Relaxed structures: P-3m1 HfS2(0001) on I41/amd GdVO4(100)

4 cells of HfS2(0001) on 1 of GdVO4(100), with [1-100] along [001]; the film is strained by +0.5% and −1.4% in the plane and +0.5% along its normal. The learned potential PET-MAD placed the film on the substrate, for up to three pairs of terminations. DFT then relaxed up to 6 Å on each side of the interface, with the rest of the substrate held and the rest of the film rigid, and the same atoms of each slab alone.

The interface (12 Gd, 16 Hf, 48 O, 32 S and 12 V atoms), relaxed in r2SCAN+rVV10:
120
Lattice="6.3167 0 0 0 7.1589 0 0 0 57.6" pbc="T T F"
O 5.899 0 7.274
O 5.159 3.576 7.273
O 3.599 1.302 8.405
O 1.143 2.271 8.404
O 1.143 4.884 8.4
O 3.602 5.85 8.403
V 0.002 3.577 8.458
V 4.741 7.156 8.46
Gd 3.21 3.575 8.59
Gd 1.531 7.156 8.589
O 5.246 3.579 9.831
O 5.814 7.153 9.833
O 2.688 3.58 10.756
O 2.052 7.155 10.757
Gd 4.745 3.579 12.048
Gd 6.313 7.158 12.05
V 3.167 0 12.062
O 4.253 1.313 12.071
O 0.488 2.265 12.071
V 1.573 3.579 12.061
O 0.484 4.891 12.072
O 4.253 5.845 12.076
O 2.066 0 13.361
O 2.671 3.579 13.361
O 5.83 0 14.308
O 5.225 3.579 14.308
Gd 1.579 0 15.624
V 4.737 0 15.624
O 3.646 1.316 15.624
O 1.092 2.263 15.624
V 0 3.579 15.624
Gd 3.158 3.579 15.624
O 1.092 4.895 15.624
O 3.646 5.843 15.624
O 5.83 0 16.94
O 5.225 3.579 16.94
O 2.066 0 17.887
O 2.671 3.579 17.887
Gd 0 0 19.203
V 3.158 0 19.203
O 4.25 1.316 19.203
O 0.487 2.263 19.203
V 1.579 3.579 19.203
Gd 4.737 3.579 19.203
O 0.487 4.895 19.203
O 4.25 5.843 19.203
O 2.066 0 20.52
O 2.671 3.579 20.52
O 5.83 0 21.467
O 5.225 3.579 21.467
Gd 1.59 0.001 22.788
V 4.744 0 22.78
O 3.658 1.312 22.771
O 1.086 2.268 22.766
V 0.001 3.58 22.773
Gd 3.156 3.58 22.78
O 1.086 4.892 22.765
O 3.658 5.848 22.772
O 5.84 0.001 24.099
O 5.222 3.581 24.091
O 2.095 0.002 25.026
O 2.662 3.582 25.014
Gd 0.029 0.002 26.323
Gd 4.725 3.582 26.302
V 3.158 0.003 26.387
O 0.464 2.273 26.434
V 1.593 3.582 26.369
O 0.464 4.891 26.434
O 4.288 1.312 26.465
O 4.289 5.853 26.466
O 2.017 0.003 27.591
O 2.734 3.582 27.573
S 5.926 0.004 29.754
S 5.925 3.584 29.753
S 2.808 1.787 29.85
S 2.808 5.38 29.85
Hf 0.705 1.793 31.211
Hf 0.705 5.374 31.211
Hf 3.837 0.004 31.287
Hf 3.842 3.584 31.28
S 1.716 0.004 32.686
S 4.94 1.794 32.699
S 1.722 3.584 32.679
S 4.94 5.373 32.699
S 5.985 0.003 35.688
S 2.827 1.793 35.688
S 5.985 3.583 35.688
S 2.827 5.372 35.688
Hf 3.892 0.004 37.132
Hf 0.733 1.794 37.132
Hf 3.892 3.583 37.132
Hf 0.733 5.373 37.132
S 1.792 0.005 38.576
S 4.951 1.794 38.576
S 1.792 3.584 38.576
S 4.951 5.374 38.576
S 5.985 0.003 41.604
S 2.827 1.793 41.604
S 5.985 3.583 41.604
S 2.827 5.372 41.604
Hf 3.892 0.004 43.047
Hf 0.733 1.794 43.047
Hf 3.892 3.583 43.047
Hf 0.733 5.373 43.047
S 1.792 0.005 44.491
S 4.951 1.794 44.491
S 1.792 3.584 44.491
S 4.951 5.374 44.491
S 6.008 0.001 47.5
S 2.85 1.79 47.5
S 6.008 3.58 47.5
S 2.85 5.37 47.5
Hf 0.755 1.785 48.942
Hf 3.913 3.575 48.942
Hf 0.755 5.365 48.942
Hf 3.913 7.154 48.942
S 1.818 0.002 50.386
S 4.977 1.792 50.386
S 1.818 3.581 50.386
S 4.977 5.371 50.386

The strained slab of P-3m1 HfS2(0001) alone (16 Hf and 32 S atoms), relaxed in r2SCAN+rVV10:
48
Lattice="6.3167 0 0 0 7.1589 0 0 0 33.6" pbc="T T F"
S 5.961 0.008 6.51
S 2.805 1.798 6.511
S 5.962 3.59 6.509
S 2.802 5.379 6.512
Hf 0.71 1.794 7.948
Hf 3.871 0.009 7.96
Hf 3.866 3.588 7.953
Hf 0.711 5.375 7.958
S 1.772 0.011 9.398
S 4.932 1.801 9.395
S 1.772 3.589 9.396
S 4.929 5.377 9.396
S 5.997 0.003 12.394
S 2.839 1.792 12.394
S 5.997 3.582 12.394
S 2.839 5.372 12.394
Hf 3.903 0.003 13.837
Hf 0.745 1.793 13.837
Hf 3.903 3.583 13.837
Hf 0.745 5.372 13.837
S 1.804 0.004 15.281
S 4.962 1.793 15.281
S 1.804 3.583 15.281
S 4.962 5.373 15.281
S 5.997 0.003 18.309
S 2.839 1.792 18.309
S 5.997 3.582 18.309
S 2.839 5.372 18.309
Hf 3.903 0.003 19.752
Hf 0.745 1.793 19.752
Hf 3.903 3.583 19.752
Hf 0.745 5.372 19.752
S 1.804 0.004 21.196
S 4.962 1.793 21.196
S 1.804 3.583 21.196
S 4.962 5.373 21.196
S 6.02 0 24.205
S 2.861 1.79 24.205
S 6.02 3.579 24.205
S 2.861 5.369 24.205
Hf 0.767 1.784 25.648
Hf 3.925 3.574 25.648
Hf 0.767 5.364 25.648
Hf 3.925 7.153 25.648
S 1.83 0.001 27.091
S 4.988 1.791 27.091
S 1.83 3.58 27.091
S 4.988 5.37 27.091
